Relaxed structures from a DFT study of these cases:
- an O vacancy with added F near the interface of amorphous HfO2 on amorphous InGa3Zn2O8
- an O vacancy near the interface of amorphous HfO2 on amorphous InGa3Zn2O8

They can include metastable forms and reference structures, such as a clean host or a free molecule. Learned potentials proposed many of the starting structures, and made any amorphous part.

A periodic cell (FGa30Hf40In10O159Zn20, net moment 1 μB), relaxed in r2SCAN:
260
Lattice="11 0 0 0 11 0 0 0 25.96" pbc="T T T"
Ga 0.857 4.839 0.198
O 0.632 1.331 0.377
Ga 1.809 9.353 0.55
O 4.274 10.986 0.649
O 4.513 5.733 0.716
O 0.537 8.042 0.805
O 10.266 5.823 0.943
O 3.448 8.454 0.902
Zn 4.77 1.883 0.991
In 9.735 2.438 1.097
O 7.689 9.966 1.306
Zn 7.284 0.854 1.717
O 1.829 5.506 1.674
O 7.172 5.862 1.702
Zn 7.075 7.971 1.785
In 9.781 9.814 1.827
O 1.032 10.36 1.928
Ga 1.4 1.29 2.133
O 6.224 2.612 2.129
Zn 5.721 4.565 2.099
Ga 4.495 9.771 2.09
O 3.154 2.026 2.169
Ga 0.504 6.773 2.267
O 9.032 7.785 2.316
O 0.585 3.038 2.372
O 9.33 0.858 2.465
O 8.881 3.72 2.543
Ga 8.886 5.604 2.525
In 3.464 6.763 2.463
Zn 2.635 3.837 2.701
O 5.227 8.074 2.849
O 5.761 0.05 2.977
O 1.705 7.854 3.152
O 4.241 4.903 3.371
O 3.331 10.162 3.469
Zn 7.561 2.837 3.633
O 10.582 5.798 3.554
Zn 4.051 1.003 3.699
Ga 1.492 9.659 3.732
Ga 0.165 4.071 3.884
O 10.311 9.637 3.98
O 1.165 0.756 4.052
O 8.159 6.055 4.272
In 10.077 0.794 4.508
In 9.06 7.948 4.486
Ga 6.739 10.646 4.465
O 1.899 4.273 4.557
Ga 5.444 7.879 4.709
O 7.098 8.879 4.68
O 8.006 0.984 4.926
O 3.46 6.899 4.876
O 10.226 2.969 5.022
O 6.591 3.558 5.082
Ga 3.469 5.049 5.166
O 3.682 1.973 5.253
Ga 7.204 5.189 5.535
O 1.618 9.328 5.6
O 5.877 6.428 5.716
O 5.871 0.225 5.985
In 1.904 1.237 6.005
Ga 2.755 8.028 6.128
Zn 5.064 2.891 6.157
O 4.572 8.689 6.35
O 9.727 7.905 6.458
O 10.81 0.33 6.562
Zn 0.001 9.327 6.682
Ga 7.445 1.107 6.764
Ga 10.442 3.402 6.793
O 4.069 4.513 6.847
Ga 4.74 10.376 7.125
O 1.068 2.675 7.288
O 7.913 5.199 7.264
O 10.519 5.155 7.279
O 3.035 0.03 7.405
Zn 5.662 7.236 7.414
O 6.294 2.318 7.575
O 9.086 2.32 7.564
Ga 9.108 6.613 7.613
O 2.037 7.439 7.723
O 8.302 10.764 7.802
Ga 9.918 0.645 8.213
Zn 0.94 5.88 8.226
O 7.397 7.65 8.255
In 7.679 3.605 8.647
O 0.381 9.812 8.681
O 5.755 10.406 8.652
Ga 4.229 4.661 8.764
O 4.549 6.645 8.889
Ga 7.436 9.427 8.871
Ga 2.19 10.327 8.887
Zn 1.814 2.619 8.977
Zn 5.446 1.531 9.197
O 3.784 2.877 9.198
O 10.194 6.893 9.216
Ga 2.851 7.392 9.46
O 6.017 4.608 9.63
O 2.364 5.476 9.596
O 3.447 9.175 9.597
O 1.949 0.762 9.979
Ga 10.702 8.653 10.003
O 9.914 1.04 10.062
O 7.176 2.03 10.068
In 6.315 6.644 10.2
O 8.937 9.34 10.153
O 8.876 4.149 10.415
O 6.413 8.831 10.516
O 1.324 7.817 10.639
O 1.159 3.152 10.712
Ga 9.543 5.867 10.672
Ga 4.855 9.903 10.679
O 4.84 0.728 10.839
Ga 8.291 0.922 11.018
Zn 0.492 0.342 11.117
In 3.282 1.996 11.243
O 8.142 6.847 11.217
Ga 1.823 4.832 11.339
Zn 7.188 3.47 11.495
O 10.942 5.272 11.711
Ga 7.945 8.793 11.702
In 10.296 3.059 11.815
O 3.453 4.015 11.812
O 5.038 6.679 11.876
O 0.036 9.564 11.906
O 7.685 10.685 12.237
O 4.486 9.379 12.398
O 8.346 2.135 12.489
Ga 4.712 5.056 12.545
Ga 1.09 8.034 12.524
O 10.896 1.225 12.751
O 2.707 0.925 12.938
O 2.063 6.296 12.87
O 6.241 4.132 12.954
Zn 5.662 8.064 13.181
O 1.039 3.621 13.36
O 10.556 7.344 13.438
O 7.566 8.247 13.402
Zn 10.257 10.425 13.444
Zn 3.416 10.227 13.63
F 9.507 4.258 13.743
Hf 0.291 5.477 13.878
Hf 7.337 0.811 14.071
Hf 1.391 1.823 14.131
O 2.057 8.614 14.091
O 4.346 5.255 14.417
Zn 8.887 7.399 14.527
O 5.624 2.026 14.679
Hf 3.18 6.924 14.729
O 8.862 10.681 14.742
Hf 5.825 4.024 15.021
O 4.901 7.961 14.975
O 0.526 10.924 15.081
O 8.328 2.14 15.343
O 6.085 10.622 15.266
O 1.683 5.623 15.382
O 2.833 2.341 15.519
O 3.275 10.546 15.537
O 0.047 2.386 15.639
O 7.417 5.031 15.608
O 10.122 5.797 15.597
Hf 9.209 3.961 15.956
Hf 9.843 0.848 16.115
Hf 4.556 0.986 16.109
O 7.947 7.841 16.162
Hf 1.523 9.478 16.16
Hf 6.165 8.861 16.417
O 2.663 7.666 16.605
O 10.964 8.068 16.669
O 5.426 3.94 16.999
Hf 0.716 6.202 17.105
Hf 1.798 3.006 17.169
O 10.995 4.118 17.184
O 5.474 7.179 17.537
O 10.173 10.367 17.476
O 5.921 1.202 17.59
Hf 9.134 8.483 17.739
O 8.46 4.258 17.751
Hf 6.852 5.639 17.775
O 9.466 1.833 17.891
O 3.485 1.91 17.9
O 4.952 9.699 17.922
O 7.513 9.722 17.86
O 2.164 10.066 17.893
O 2.227 4.829 18.026
Hf 3.675 8.085 18.433
O 1.011 1.717 18.482
O 8.245 6.84 18.677
Hf 5.277 2.851 18.784
O 10.759 5.772 18.936
Hf 10.069 3.631 18.984
O 1.647 7.508 18.98
Hf 10.086 0.396 19.239
Hf 6.411 10.948 19.209
Hf 2.684 0.489 19.315
O 6.079 4.78 19.393
O 10.136 8.452 19.536
O 3.834 6.472 19.683
O 6.918 2.096 19.775
Hf 1.785 5.622 19.936
O 4.631 0.924 19.973
O 3.254 9.422 20.088
O 8.368 10.804 20.102
O 0.788 10.785 20.177
O 0.755 3.869 20.31
O 8.856 4.523 20.297
O 4.208 3.443 20.432
O 9.888 2.053 20.464
Hf 9.462 6.51 20.46
Hf 0.97 8.77 20.525
O 6.142 9.756 20.92
O 2.367 1.61 21.102
Hf 4.741 5.33 21.183
Hf 7.58 3.254 21.291
O 0.411 6.791 21.274
O 8.049 7.696 21.306
Hf 0.564 2.263 21.558
O 2.658 5.583 21.752
Hf 8.105 9.636 21.804
Hf 4.373 9.047 21.866
O 10.278 9.472 21.925
Hf 4.205 2.015 22.005
O 6.635 4.908 21.973
O 5.295 7.185 22.011
O 2.285 8.434 22.148
O 6.22 2.131 22.492
O 9.141 5.739 22.477
O 4.221 10.966 22.51
O 8.696 2.818 22.92
O 4.245 3.974 22.901
Hf 7.237 6.687 22.953
O 0.472 3.475 23.121
Hf 1.629 6.758 23.091
O 0.436 0.926 23.23
O 7.196 8.714 23.477
O 8.676 10.761 23.481
Hf 10.667 10.141 23.747
Hf 9.65 4.381 23.869
O 3.16 1.714 24.002
O 0.317 8.192 23.957
O 4.277 8.922 24.008
Hf 7.099 2.196 24.407
O 3.104 6.361 24.401
O 0.306 5.782 24.51
O 5.794 5.963 24.452
Hf 3.916 10.858 24.554
O 6.065 0.306 24.672
Hf 1.267 2.181 24.674
O 8.463 6.584 24.736
Hf 4.143 4.482 24.796
O 1.911 10.284 24.939
O 8.018 3.934 25.041
Hf 7.495 9.961 25.148
O 5.418 2.992 25.389
Hf 10.183 7.351 25.4
Hf 4.634 7.455 25.362
O 10.663 3.489 25.517
O 2.325 3.822 25.468
O 9.601 9.41 25.498
Zn 7.193 5.483 25.809
O 8.207 1.277 25.868
O 6.29 8.386 25.952

A periodic cell (FGa30Hf40In10O159Zn20, charge +1), relaxed in r2SCAN:
260
Lattice="11 0 0 0 11 0 0 0 25.96" pbc="T T T"
O 6.302 8.399 -0.001
Ga 0.894 4.837 0.187
O 0.664 1.329 0.371
Ga 1.822 9.362 0.552
O 4.531 5.739 0.737
O 4.29 10.988 0.655
O 0.518 8.081 0.845
O 10.299 5.828 0.933
O 3.455 8.459 0.906
Zn 4.789 1.882 0.995
In 9.765 2.443 1.095
O 7.723 9.961 1.307
Zn 7.31 0.849 1.717
O 1.848 5.509 1.674
O 7.188 5.86 1.705
Zn 7.087 7.971 1.779
In 9.808 9.8 1.821
O 1.062 10.373 1.942
Ga 1.421 1.293 2.131
O 6.237 2.621 2.138
Zn 5.717 4.574 2.077
Ga 4.506 9.775 2.094
O 3.173 2.028 2.181
Ga 0.521 6.772 2.27
O 9.029 7.769 2.338
O 0.603 3.035 2.372
O 9.353 0.858 2.463
O 8.91 3.728 2.549
Ga 8.898 5.617 2.534
In 3.477 6.767 2.461
Zn 2.646 3.84 2.706
O 5.233 8.08 2.859
O 5.779 0.056 2.972
O 1.721 7.856 3.158
O 4.248 4.908 3.384
O 3.355 10.165 3.489
Zn 7.563 2.872 3.625
O 10.593 5.8 3.554
Zn 4.065 1.01 3.709
Ga 1.512 9.664 3.733
Ga 0.16 4.068 3.875
O 10.302 9.639 3.98
O 1.165 0.76 4.063
O 8.174 6.046 4.296
In 10.071 0.793 4.499
In 9.047 7.954 4.491
Ga 6.737 10.649 4.47
O 1.893 4.274 4.561
Ga 5.433 7.89 4.719
O 7.088 8.886 4.7
O 8.001 0.982 4.929
O 3.46 6.909 4.885
O 10.227 2.967 5.018
O 6.607 3.552 5.106
Ga 3.457 5.06 5.164
O 3.673 1.989 5.255
Ga 7.193 5.196 5.546
O 1.602 9.332 5.597
O 5.87 6.438 5.721
O 5.841 0.241 5.97
In 1.887 1.273 5.998
Ga 2.74 8.038 6.125
Zn 5.047 2.915 6.159
O 4.554 8.703 6.359
O 9.707 7.913 6.462
O 10.784 0.336 6.556
Zn 10.986 9.33 6.675
Ga 7.408 1.134 6.755
Ga 10.408 3.413 6.787
O 4.054 4.536 6.848
Ga 4.711 10.399 7.119
O 1.031 2.679 7.286
O 7.877 5.216 7.287
O 10.475 5.159 7.289
O 3 0.044 7.389
Zn 5.624 7.228 7.422
O 9.042 2.335 7.547
O 6.254 2.328 7.582
Ga 9.053 6.645 7.624
O 1.995 7.455 7.707
O 8.254 10.773 7.772
Ga 9.868 0.647 8.185
Zn 0.886 5.905 8.224
O 7.355 7.676 8.237
In 7.637 3.614 8.658
O 0.339 9.822 8.67
O 5.715 10.446 8.651
Ga 4.183 4.681 8.77
O 4.499 6.666 8.896
Ga 7.376 9.448 8.855
Ga 2.147 10.349 8.873
Zn 1.774 2.646 8.977
Zn 5.383 1.57 9.22
O 3.737 2.904 9.199
O 10.137 6.918 9.214
Ga 2.794 7.417 9.449
O 5.971 4.631 9.615
O 2.315 5.501 9.575
O 3.403 9.198 9.577
O 1.899 0.785 9.954
O 9.861 1.038 10.015
Ga 10.643 8.683 10.005
O 7.121 2.059 10.071
O 8.866 9.359 10.127
In 6.244 6.649 10.227
O 8.811 4.172 10.429
O 6.323 8.828 10.499
O 1.276 7.847 10.621
O 1.102 3.187 10.692
Ga 9.482 5.892 10.675
Ga 4.789 9.932 10.69
O 4.743 0.756 10.846
Ga 8.257 0.951 10.996
Zn 0.447 0.36 11.087
O 8.081 6.877 11.205
In 3.185 2.028 11.28
Ga 1.769 4.871 11.325
Zn 7.149 3.486 11.524
O 10.898 5.322 11.68
Ga 7.862 8.834 11.675
In 10.254 3.092 11.848
O 3.392 4.049 11.8
O 5.018 6.636 11.931
O 10.954 9.565 11.876
O 7.555 10.717 12.156
O 4.389 9.409 12.406
O 8.309 2.138 12.486
Ga 1.028 8.052 12.516
Ga 4.664 5.017 12.615
O 10.831 1.22 12.681
O 2.008 6.319 12.838
O 2.566 1.006 12.971
O 6.119 3.967 13.001
Zn 5.584 8.094 13.169
O 0.905 3.632 13.323
O 10.489 7.358 13.432
O 7.489 8.292 13.377
Zn 10.177 10.488 13.403
Zn 3.275 10.296 13.596
F 9.353 4.392 13.661
Hf 0.232 5.486 13.865
Hf 7.181 0.839 14.015
O 1.978 8.638 14.079
Hf 1.23 1.853 14.22
O 4.295 5.217 14.471
Zn 8.85 7.48 14.467
O 8.722 10.704 14.642
Hf 3.126 6.939 14.704
O 5.397 1.888 14.783
O 4.878 7.92 14.971
Hf 5.714 3.898 15.094
O 0.383 10.978 15.114
O 6.084 10.511 15.233
O 10.521 2.41 15.3
O 1.647 5.662 15.325
O 7.998 2.132 15.375
O 3.091 10.626 15.502
O 2.455 2.56 15.618
O 7.298 4.977 15.624
O 10.118 5.716 15.62
Hf 9.127 3.929 15.873
Hf 9.625 0.834 16.071
O 7.993 7.796 16.15
Hf 1.422 9.508 16.186
Hf 4.662 0.637 16.273
Hf 6.184 8.755 16.373
O 2.615 7.692 16.577
O 10.931 8.024 16.685
O 5.367 3.937 17.076
O 0.104 3.959 17.14
Hf 0.701 6.153 17.065
Hf 1.966 3.068 17.419
O 10.15 10.342 17.44
O 5.489 7.197 17.577
O 4.823 9.789 17.593
O 6.077 1.173 17.652
O 8.499 4.259 17.723
Hf 6.857 5.601 17.769
Hf 9.13 8.453 17.768
O 3.582 1.793 17.908
O 9.469 1.815 17.874
O 7.464 9.651 17.897
O 2.141 10.013 17.923
O 2.295 4.982 18.011
Hf 3.647 8.111 18.392
O 1.054 1.619 18.523
O 8.243 6.807 18.69
Hf 5.361 2.803 18.816
Hf 10.096 3.603 18.929
O 10.776 5.739 18.898
O 1.672 7.549 19.028
Hf 10.231 0.405 19.182
Hf 2.771 0.413 19.349
Hf 6.585 10.999 19.284
O 6.148 4.74 19.419
O 10.141 8.414 19.555
O 3.863 6.487 19.682
O 7.025 2.089 19.824
Hf 1.819 5.663 19.94
O 4.742 0.917 19.997
O 3.438 9.437 20.042
O 8.504 10.795 20.104
O 0.875 3.829 20.196
O 0.861 10.743 20.223
O 8.922 4.494 20.295
O 9.976 2.045 20.435
O 4.242 3.428 20.418
Hf 9.475 6.474 20.452
Hf 0.938 8.747 20.564
O 6.24 9.763 20.93
O 2.444 1.57 21.092
Hf 4.773 5.329 21.159
Hf 7.635 3.28 21.324
O 0.42 6.746 21.29
O 8.102 7.68 21.33
Hf 0.644 2.265 21.516
O 2.698 5.575 21.752
Hf 8.185 9.625 21.816
Hf 4.452 9.039 21.856
Hf 4.266 2.004 22.008
O 6.659 4.914 21.987
O 5.34 7.177 22.011
O 10.336 9.428 21.962
O 2.345 8.414 22.095
O 6.268 2.137 22.512
O 9.147 5.705 22.494
O 4.288 10.954 22.517
O 8.747 2.789 22.931
O 4.279 3.965 22.895
Hf 7.264 6.687 22.965
O 0.526 3.472 23.087
Hf 1.682 6.756 23.088
O 0.487 0.927 23.208
O 7.209 8.731 23.468
O 8.735 10.752 23.491
Hf 10.733 10.147 23.77
Hf 9.709 4.35 23.851
O 3.207 1.704 24.001
O 0.406 8.2 23.986
O 4.293 8.909 24.009
Hf 7.133 2.204 24.423
O 3.135 6.348 24.409
O 0.34 5.777 24.497
O 5.819 5.961 24.471
Hf 3.959 10.848 24.553
O 6.105 0.307 24.694
Hf 1.31 2.17 24.662
Hf 4.179 4.476 24.782
O 8.476 6.658 24.753
O 1.933 10.297 24.943
O 8.062 3.954 25.026
Hf 7.535 9.952 25.14
O 5.454 2.998 25.405
Hf 10.227 7.346 25.391
Hf 4.656 7.452 25.371
O 10.708 3.482 25.51
O 2.361 3.816 25.463
O 9.646 9.418 25.503
Zn 7.247 5.497 25.808
O 8.242 1.297 25.888

A periodic cell (FGa30Hf40In10O159Zn20, charge +1), relaxed in r2SCAN:
260
Lattice="11 0 0 0 11 0 0 0 25.96" pbc="T T T"
O 6.258 8.409 0.009
Ga 0.858 4.842 0.186
O 0.634 1.336 0.393
Ga 1.798 9.368 0.555
O 4.508 5.738 0.735
O 4.276 10.988 0.663
O 10.269 5.836 0.941
O 0.472 8.104 0.854
O 3.428 8.456 0.912
Zn 4.773 1.884 0.99
In 9.749 2.437 1.103
O 7.703 9.964 1.304
Zn 7.29 0.849 1.709
O 1.822 5.516 1.668
O 7.171 5.856 1.702
Zn 7.07 7.97 1.774
In 9.792 9.799 1.819
O 1.053 10.377 1.952
Ga 1.411 1.295 2.141
O 6.22 2.618 2.138
Zn 5.702 4.571 2.07
Ga 4.493 9.77 2.093
O 3.162 2.03 2.184
Ga 0.503 6.78 2.268
O 9.008 7.776 2.338
O 0.595 3.038 2.386
O 9.339 0.852 2.47
Ga 8.886 5.616 2.525
In 3.462 6.763 2.461
O 8.901 3.727 2.553
Zn 2.625 3.844 2.7
O 5.223 8.073 2.857
O 5.773 0.051 2.978
O 1.71 7.852 3.161
O 4.236 4.899 3.378
O 3.349 10.161 3.493
Zn 7.55 2.872 3.615
O 10.582 5.806 3.558
Zn 4.063 1.009 3.701
Ga 1.507 9.658 3.736
Ga 0.155 4.076 3.884
O 10.305 9.632 3.984
O 1.167 0.757 4.073
O 8.165 6.045 4.288
In 10.078 0.789 4.501
In 9.051 7.945 4.49
Ga 6.742 10.639 4.466
O 1.89 4.276 4.569
Ga 5.438 7.871 4.712
O 7.09 8.874 4.701
O 8.016 0.959 4.94
O 3.466 6.897 4.883
O 10.232 2.964 5.026
O 6.612 3.542 5.107
Ga 3.463 5.046 5.164
O 3.683 1.972 5.261
Ga 7.205 5.184 5.545
O 1.617 9.324 5.604
O 5.879 6.423 5.722
O 5.862 0.23 5.978
In 1.903 1.241 6.006
Ga 2.753 8.024 6.127
Zn 5.064 2.89 6.16
O 4.568 8.686 6.355
O 9.725 7.899 6.462
O 10.805 0.322 6.566
Zn 10.999 9.32 6.678
Ga 7.439 1.103 6.76
Ga 10.44 3.397 6.793
O 4.069 4.514 6.845
Ga 4.736 10.376 7.117
O 1.056 2.655 7.299
O 10.52 5.144 7.294
O 7.919 5.195 7.273
O 3.031 0.027 7.399
Zn 5.657 7.233 7.415
O 6.293 2.312 7.578
O 9.081 2.317 7.561
Ga 9.104 6.613 7.618
O 2.034 7.43 7.717
O 8.294 10.761 7.798
Ga 9.909 0.643 8.202
Zn 0.933 5.88 8.238
O 7.394 7.647 8.248
O 5.754 10.401 8.639
In 7.677 3.598 8.651
O 0.386 9.8 8.675
Ga 4.227 4.663 8.761
O 4.543 6.646 8.887
Ga 7.431 9.423 8.864
Ga 2.188 10.326 8.884
Zn 1.815 2.627 8.981
Zn 5.447 1.533 9.197
O 3.782 2.881 9.19
O 10.189 6.893 9.215
Ga 2.845 7.39 9.455
O 6.015 4.615 9.604
O 2.361 5.473 9.594
O 3.444 9.172 9.586
O 1.945 0.764 9.966
O 9.918 1.025 10.041
Ga 10.7 8.657 10.006
O 7.175 2.032 10.072
O 8.933 9.335 10.141
In 6.309 6.642 10.2
O 8.873 4.15 10.402
O 6.409 8.83 10.503
O 1.321 7.811 10.629
O 1.161 3.155 10.711
Ga 9.539 5.864 10.675
Ga 4.85 9.899 10.676
O 4.823 0.723 10.818
Ga 8.305 0.928 11.012
Zn 0.497 0.341 11.111
In 3.277 1.997 11.244
O 8.137 6.847 11.203
Ga 1.826 4.835 11.351
Zn 7.21 3.469 11.51
O 10.935 5.267 11.707
Ga 7.939 8.8 11.693
In 10.309 3.065 11.838
O 3.462 4.014 11.797
O 5.038 6.673 11.871
O 0.031 9.554 11.888
O 7.677 10.694 12.219
O 4.489 9.376 12.391
O 8.382 2.139 12.474
Ga 4.716 5.051 12.549
Ga 1.09 8.023 12.519
O 10.909 1.215 12.739
O 2.71 0.92 12.929
O 2.06 6.283 12.854
O 6.244 4.126 12.951
Zn 5.664 8.061 13.181
O 1.036 3.614 13.351
O 10.554 7.338 13.429
O 7.57 8.248 13.389
Zn 10.272 10.42 13.442
Zn 3.417 10.219 13.63
F 9.506 4.255 13.741
Hf 0.287 5.472 13.884
Hf 7.334 0.798 14.075
Hf 1.399 1.815 14.136
O 2.059 8.604 14.075
O 4.347 5.252 14.413
Zn 8.887 7.401 14.527
O 5.624 2.02 14.68
Hf 3.182 6.923 14.73
O 8.867 10.673 14.729
Hf 5.823 4.018 15.03
O 4.904 7.957 14.969
O 0.531 10.92 15.068
O 8.326 2.13 15.336
O 6.09 10.616 15.257
O 1.682 5.624 15.377
O 2.836 2.339 15.517
O 3.271 10.541 15.532
O 0.045 2.383 15.63
O 7.418 5.02 15.611
O 10.12 5.787 15.597
Hf 9.207 3.952 15.965
Hf 9.845 0.843 16.108
Hf 4.556 0.977 16.112
O 7.95 7.833 16.159
Hf 1.518 9.473 16.168
Hf 6.167 8.855 16.419
O 2.666 7.668 16.601
O 10.964 8.059 16.666
O 5.421 3.944 17.002
Hf 0.716 6.194 17.11
Hf 1.803 3.004 17.172
O 10.998 4.111 17.186
O 5.477 7.18 17.538
O 10.184 10.362 17.466
O 5.928 1.204 17.585
Hf 9.136 8.478 17.739
O 8.463 4.257 17.761
Hf 6.855 5.637 17.781
O 9.471 1.833 17.88
O 3.49 1.903 17.896
O 4.949 9.705 17.909
O 7.517 9.72 17.852
O 2.162 10.06 17.894
O 2.229 4.828 18.026
Hf 3.676 8.085 18.434
O 1.017 1.713 18.482
O 8.247 6.84 18.683
Hf 5.279 2.849 18.785
O 10.761 5.769 18.942
Hf 10.074 3.631 18.991
O 1.65 7.505 18.981
Hf 10.09 0.394 19.231
Hf 6.416 10.948 19.202
Hf 2.692 0.484 19.315
O 6.089 4.774 19.4
O 10.138 8.449 19.536
O 3.837 6.469 19.679
O 6.921 2.096 19.776
Hf 1.789 5.619 19.94
O 4.638 0.925 19.97
O 3.261 9.423 20.086
O 8.371 10.802 20.095
O 0.788 10.786 20.18
O 0.765 3.863 20.314
O 8.871 4.525 20.319
O 4.211 3.442 20.434
O 9.898 2.047 20.454
Hf 9.462 6.513 20.47
Hf 0.969 8.77 20.524
O 6.14 9.753 20.904
O 2.378 1.597 21.103
Hf 4.743 5.332 21.183
Hf 7.572 3.26 21.29
O 0.41 6.789 21.28
O 8.049 7.696 21.317
Hf 0.574 2.245 21.55
O 2.662 5.589 21.755
Hf 8.096 9.641 21.798
Hf 4.377 9.05 21.867
O 10.273 9.463 21.927
Hf 4.212 2.014 22.005
O 6.635 4.916 21.981
O 5.289 7.186 22.015
O 2.287 8.438 22.144
O 6.223 2.137 22.502
O 9.136 5.753 22.516
O 4.24 10.967 22.52
O 8.706 2.799 22.904
O 4.244 3.973 22.903
Hf 7.226 6.698 22.965
O 0.496 3.46 23.118
Hf 1.631 6.766 23.09
O 0.438 0.923 23.233
O 7.144 8.739 23.46
O 8.667 10.76 23.479
Hf 10.66 10.143 23.742
Hf 9.679 4.346 23.836
O 3.172 1.715 24.009
O 0.341 8.205 23.978
O 4.258 8.922 24.014
Hf 7.104 2.21 24.411
O 3.092 6.354 24.415
O 0.298 5.784 24.505
O 5.781 5.969 24.465
Hf 3.927 10.86 24.56
O 6.074 0.32 24.697
Hf 1.278 2.167 24.68
Hf 4.14 4.481 24.791
O 8.417 6.702 24.769
O 8.024 3.972 24.998
O 1.917 10.309 24.957
Hf 7.491 9.948 25.138
O 5.427 3.006 25.405
Hf 10.181 7.354 25.395
Hf 4.618 7.458 25.365
O 10.667 3.488 25.515
O 2.326 3.816 25.476
O 9.598 9.427 25.491
Zn 7.21 5.504 25.801
O 8.214 1.319 25.887
